Relaxed surfaces of BiTlAs4Cd4 (P2/m)

Miller indices refer to the conventional cell with roughly a = 7.7 Å, b = 4.4 Å, c = 7.3 Å, beta = 90.8°. A slab's termination, or an adsorbate's site, needn't be the most stable one. Unless it was free, the lattice is the bulk crystal's, which may come from another functional.

A (201) slab (16 As, 4 Bi, 16 Cd and 4 Tl atoms), relaxed in r2SCAN+rVV10:
40
Lattice="4.4463 0 0 0 16.6671 0 0 0 26.8181" pbc="T T F"
Cd 2.223 8.433 7.659
As 0 7.111 7.826
As 2.223 15.003 7.924
Tl 2.223 4.678 7.968
Cd 0 16.409 7.967
As 2.223 10.969 8.493
As 0 2.473 8.576
Bi 0 12.819 8.72
Cd 2.223 1.132 9.296
Cd 0 9.443 9.551
Cd 0 6.471 10.444
Cd 2.223 14.92 10.674
As 2.223 4.949 11.269
Bi 0 2.944 11.391
As 0 13.565 11.485
Tl 2.223 11.041 11.749
As 2.223 0.792 11.966
As 0 8.715 12.108
Cd 2.223 7.454 12.798
Cd 0 16.147 12.762
Cd 2.223 4.697 14.02
Cd 0 12.671 14.056
As 0 3.436 14.71
As 2.223 11.359 14.852
Tl 2.223 1.11 15.069
As 0 15.253 15.333
Bi 0 9.207 15.427
As 2.223 7.202 15.549
Cd 2.223 13.898 16.144
Cd 0 5.68 16.374
Cd 0 2.709 17.267
Cd 2.223 11.019 17.522
Bi 0 15.999 18.098
As 0 9.678 18.242
As 2.223 1.182 18.325
Tl 2.223 7.473 18.85
Cd 0 12.409 18.851
As 2.223 13.815 18.894
As 0 5.04 18.992
Cd 2.223 3.718 19.159

A (001) slab (16 As, 4 Bi, 16 Cd and 4 Tl atoms), relaxed in r2SCAN+rVV10 with the first 20 atoms held:
40
Lattice="7.7148 0 0 0 8.8926 0 0 0 29.1189" pbc="T T F"
Cd 1.361 2.223 11.755
Cd 1.361 6.669 11.755
Cd 5.195 0 11.992
Cd 5.195 4.446 11.992
As 2.56 0 12.615
As 2.56 4.446 12.615
As 6.609 2.223 12.894
As 6.609 6.669 12.894
Bi 0.108 0 14.559
Tl 3.966 2.223 14.559
Bi 0.108 4.446 14.559
Tl 3.966 6.669 14.559
As 1.322 2.223 16.224
As 1.322 6.669 16.224
As 5.371 0 16.504
As 5.371 4.446 16.504
Cd 2.737 0 17.127
Cd 2.737 4.446 17.127
Cd 6.571 2.223 17.364
Cd 6.571 6.669 17.364
Tl 4.037 6.683 7.376
Bi 7.646 8.88 7.748
As 1.295 2.168 8.793
As 1.294 6.681 8.853
As 5.273 0.032 9.242
As 5.18 4.459 9.191
Cd 2.549 0.022 9.842
Cd 2.633 4.376 9.823
Cd 6.561 2.354 9.974
Cd 6.47 6.595 10.056
Cd 1.462 2.149 19.063
Cd 1.37 6.8 19.145
Cd 5.383 4.468 19.277
Cd 5.298 8.822 19.296
As 2.752 0.012 19.928
As 2.659 4.478 19.877
As 6.638 2.235 20.266
As 6.637 6.614 20.326
Bi 0.286 4.434 21.371
Tl 3.894 2.237 21.743

A (11-1) slab (12 As, 3 Bi, 12 Cd and 3 Tl atoms), relaxed in r2SCAN+rVV10:
30
Lattice="8.5733 0 0 -2.4034 8.5738 0 0 0 23.4481" pbc="T T F"
Cd 2.063 5.381 7.691
Cd 3.594 0.902 7.875
As 0.131 7.126 7.895
As 1.814 2.81 8.017
Tl 7.322 4.228 7.963
As 4.612 5.972 8.296
Bi 5.977 8.404 8.56
As 6.014 1.552 8.758
Cd 4.139 3.556 9.421
Cd 2.828 7.588 9.577
Cd 1.149 2.65 10.566
Cd 0.004 6.918 10.588
As 0.345 0.18 11.315
As -0.74 4.376 11.278
Bi 6.267 1.659 11.724
Tl 5.066 5.946 11.724
As 3.616 3.139 12.133
As 2.298 7.517 12.17
Cd 2.813 0.669 12.882
Cd 1.554 4.975 12.86
Cd 7.303 4.304 13.871
Cd 5.992 8.337 14.027
As 6.521 1.767 14.69
Bi 4.154 3.489 14.888
As 5.519 5.92 15.152
As 2.148 0.509 15.431
Tl 2.809 7.664 15.485
Cd 0.367 2.417 15.573
As 1.427 4.767 15.554
Cd -0.505 6.511 15.757

A (11-2) slab (32 As, 8 Bi, 32 Cd and 8 Tl atoms), relaxed in r2SCAN+rVV10:
80
Lattice="8.9043 0 0 0.1643 21.1897 0 0 0 25.12" pbc="T T F"
Tl 4.21 0.066 7.245
As 6.768 19.389 7.331
Bi 4.526 10.712 7.471
As 2.546 8.761 7.555
As 6.338 8.615 7.675
Cd 4.844 17.709 7.719
Cd 8.919 8.027 7.834
As 2.417 18.724 7.8
Cd 8.842 17.974 7.914
Cd 4.325 7.002 8.24
As 8.939 5.494 8.649
As 4.69 15.45 9.198
As 8.886 15.653 9.434
Tl 6.815 2.846 9.613
Tl 2.142 13.28 9.6
As 4.426 4.948 9.821
Cd 2.456 16.878 9.797
Cd 6.916 20.36 9.818
Cd 6.672 17.211 9.929
Cd 2.325 20.324 9.891
Cd 6.88 6.208 10.03
Bi 6.779 13.76 9.988
Cd 1.974 6.307 10.146
Cd 2.341 9.549 10.125
Cd 6.787 9.723 10.068
As 0.073 0.755 10.184
Bi 2.518 2.804 10.15
As 4.569 11.278 10.211
As 4.37 0.655 10.338
As 0.13 10.904 10.643
As 2.173 18.387 12.219
As 6.757 18.567 12.162
Cd 8.935 20.061 12.181
As 6.555 7.659 12.338
Cd 4.489 9.38 12.284
As 2.4 7.672 12.388
Bi 0.137 16.155 12.392
Cd 4.487 19.919 12.448
Cd 8.955 8.993 12.541
Tl 4.558 16.295 12.455
Cd 4.46 12.729 12.579
Cd 0.024 1.803 12.672
Tl 8.857 5.427 12.665
Bi 4.374 5.567 12.728
As 2.111 14.05 12.732
Cd 8.926 12.341 12.836
As 6.86 14.062 12.782
Cd 4.48 1.661 12.939
As 2.338 3.335 12.901
As 6.658 3.155 12.958
As 4.381 10.817 14.476
As 9.046 21.066 14.782
As 8.846 10.443 14.909
As 4.438 20.967 14.936
Cd 2.17 12.173 14.995
Cd 2.537 15.414 14.974
Bi 1.993 18.918 14.97
Bi 6.636 7.962 15.132
Cd 6.629 11.998 15.052
Cd 6.535 15.513 15.09
Cd 2.186 1.398 15.229
Cd 6.743 4.511 15.191
Cd 6.499 1.362 15.302
Cd 2.055 4.844 15.323
As 8.99 16.774 15.299
Tl 2.369 8.442 15.52
Tl 6.6 18.876 15.507
As 4.529 6.068 15.686
As 8.725 6.272 15.922
As 4.476 16.228 16.471
Cd 0.186 14.72 16.88
Cd 4.573 3.748 17.206
As 2.094 2.998 17.32
Cd 4.496 13.694 17.286
Cd 8.571 4.013 17.401
As 7.077 13.107 17.445
Bi 8.889 11.01 17.649
As 1.965 12.961 17.565
As 6.647 2.333 17.789
Tl 0.137 0.466 17.875

A (101) slab (24 As, 6 Bi, 24 Cd and 6 Tl atoms), relaxed in r2SCAN+rVV10:
60
Lattice="8.8926 0 0 0 10.7202 0 0 0 30.2839" pbc="T T F"
Tl 2.223 8.077 7.14
As 0.05 10.29 7.693
As 4.397 10.29 7.693
Cd 6.669 0.775 7.82
Cd 2.223 0.955 7.965
As 6.669 3.081 9.302
As 2.223 3.175 9.43
Cd 4.492 8.71 9.843
Cd 8.846 8.71 9.843
Cd 4.491 1.354 9.927
Cd 8.848 1.354 9.927
Bi 4.466 4.868 10.12
Bi 8.873 4.868 10.12
As 2.223 7.131 10.111
As 6.669 7.121 10.118
Cd 2.223 9.144 12.074
Cd 6.669 9.143 12.108
As 0.001 10.619 12.155
As 4.445 10.619 12.155
Tl 2.223 2.2 12.472
Tl 6.669 2.203 12.484
Cd 2.223 6.126 12.686
Cd 6.669 6.175 12.662
As 4.458 4.672 13.015
As 8.88 4.672 13.015
As 2.223 8.151 14.664
As 6.669 8.163 14.697
Cd 4.45 6.611 15.117
Cd 8.889 6.611 15.117
Bi 0 10.181 15.142
Bi 4.446 10.181 15.142
Cd 0.003 3.03 15.167
Cd 4.443 3.03 15.167
As 2.223 1.478 15.587
As 6.669 1.49 15.62
As 0.012 4.968 17.269
As 4.434 4.968 17.269
Cd 2.223 3.466 17.622
Cd 6.669 3.515 17.598
Tl 2.223 7.438 17.8
Tl 6.669 7.441 17.812
As 4.447 9.742 18.128
As 8.892 9.742 18.128
Cd 2.223 0.498 18.176
Cd 6.669 0.497 18.21
As 2.223 2.52 20.166
As 6.669 2.51 20.173
Bi 0.019 4.773 20.164
Bi 4.427 4.773 20.164
Cd 0.046 0.931 20.441
Cd 4.4 0.931 20.441
Cd 0.045 8.287 20.357
Cd 4.402 8.287 20.357
As 6.669 6.466 20.854
As 2.223 6.56 20.981
Cd 6.669 8.686 22.319
Cd 2.223 8.866 22.464
As 4.496 10.072 22.591
As 8.843 10.072 22.591
Tl 6.669 1.564 23.144
